Relaxed surfaces of CaNi (P63/mmc)

Miller indices refer to the conventional cell with roughly a = 4.0 Å, c = 14.3 Å. A slab's termination, or an adsorbate's site, needn't be the most stable one. Unless it was free, the lattice is the bulk crystal's, which may come from another functional.

A (0001) slab (4 Ca and 4 Ni atoms), relaxed in RPBE:
8
Lattice="3.9179 0 0 -1.959 3.393 0 0 0 26.2317" pbc="T T F"
Ca 1.959 1.131 7.423
Ni 0 0 9.323
Ni 0 2.262 9.33
Ca 1.959 1.131 11.322
Ca 0 2.262 14.91
Ni 0 0 16.908
Ni 1.959 1.131 16.902
Ca 0 2.262 18.808

A (0001) slab with H added as an adsorbate (12 Ca, 1 H and 12 Ni atoms), relaxed in RPBE with the first 12 atoms held:
25
Lattice="0 6.786 0 -5.8769 3.393 0 0 0 26.2317" pbc="T T F"
Ca -1.959 1.131 6.173
Ca -3.918 4.524 6.173
Ca 0 4.524 6.173
Ni 0 0 8.073
Ni -3.918 2.262 8.08
Ni 0 2.262 8.08
Ni -1.959 3.393 8.073
Ni -1.959 5.655 8.08
Ni -3.918 6.786 8.073
Ca -1.959 1.131 10.072
Ca -3.918 4.524 10.072
Ca 0 4.524 10.072
Ca -0.059 2.228 13.713
Ca -1.977 5.621 13.713
Ca -3.956 9.049 13.713
Ni -3.96 6.762 15.531
Ni -3.96 4.491 15.675
Ni -0.05 4.504 15.675
Ni -1.994 7.897 15.674
Ni -2.001 3.368 15.761
Ni -0.042 6.762 15.761
Ca -5.779 5.711 17.622
Ca -2.143 5.711 17.623
Ca -3.961 8.86 17.623
H -3.962 6.761 18.774

A (0001) slab with CO added as an adsorbate (1 C, 12 Ca, 12 Ni and 1 O atoms), relaxed in RPBE with the first 12 atoms held:
26
Lattice="0 6.786 0 -5.8769 3.393 0 0 0 26.2317" pbc="T T F"
Ca -1.959 1.131 6.173
Ca -3.918 4.524 6.173
Ca 0 4.524 6.173
Ni 0 0 8.073
Ni -3.918 2.262 8.08
Ni 0 2.262 8.08
Ni -1.959 3.393 8.073
Ni -1.959 5.655 8.08
Ni -3.918 6.786 8.073
Ca -1.959 1.131 10.072
Ca -3.918 4.524 10.072
Ca 0 4.524 10.072
Ca -3.918 2.262 13.714
Ca 0 2.262 13.718
Ca -1.959 5.655 13.714
Ni -1.961 3.394 15.695
Ni -3.916 4.523 15.69
Ni 0 4.526 15.69
Ni -3.916 6.787 15.695
Ni 0 6.784 15.695
Ni -1.961 7.916 15.69
Ca -3.918 2.262 17.6
Ca 0 2.262 17.605
Ca -1.959 5.655 17.6
C 0 2.262 20.229
O 0 2.262 21.386

A (0001) slab with CO added as an adsorbate (1 C, 12 Ca, 12 Ni and 1 O atoms), relaxed in RPBE with the first 12 atoms held:
26
Lattice="0 6.786 0 -5.8769 3.393 0 0 0 26.2317" pbc="T T F"
Ca -1.959 1.131 6.173
Ca -3.918 4.524 6.173
Ca 0 4.524 6.173
Ni 0 0 8.073
Ni -3.918 2.262 8.08
Ni 0 2.262 8.08
Ni -1.959 3.393 8.073
Ni -1.959 5.655 8.08
Ni -3.918 6.786 8.073
Ca -1.959 1.131 10.072
Ca -3.918 4.524 10.072
Ca 0 4.524 10.072
Ca -3.918 2.29 13.714
Ca -0.01 2.281 13.713
Ca -1.949 5.674 13.713
Ni -3.918 6.802 15.639
Ni -1.955 1.156 15.663
Ni -5.876 3.417 15.72
Ni -1.96 3.417 15.72
Ni -3.918 4.539 15.677
Ni -0.004 4.549 15.663
Ca -5.851 5.709 17.634
Ca -1.985 5.709 17.634
Ca -3.918 9.003 17.635
C -3.918 6.993 19.082
O -3.918 5.804 19.404

A (0001) slab with CO added as an adsorbate (1 C, 12 Ca, 12 Ni and 1 O atoms), relaxed in RPBE with the first 12 atoms held:
26
Lattice="0 6.786 0 -5.8769 3.393 0 0 0 26.2317" pbc="T T F"
Ca -1.959 1.131 6.173
Ca -3.918 4.524 6.173
Ca 0 4.524 6.173
Ni 0 0 8.073
Ni -3.918 2.262 8.08
Ni 0 2.262 8.08
Ni -1.959 3.393 8.073
Ni -1.959 5.655 8.08
Ni -3.918 6.786 8.073
Ca -1.959 1.131 10.072
Ca -3.918 4.524 10.072
Ca 0 4.524 10.072
Ca -3.923 2.265 13.72
Ca -0.011 2.255 13.717
Ca -1.967 5.652 13.716
Ni -1.968 3.389 15.712
Ni -3.927 4.52 15.708
Ni -0.014 4.519 15.668
Ni -3.925 6.777 15.67
Ni -0.01 6.785 15.705
Ni -1.965 7.913 15.699
Ca -5.868 5.683 17.604
Ca -1.965 5.661 17.607
Ca -3.952 8.995 17.614
C -4.611 7.723 19.824
O -4.78 7.385 20.928
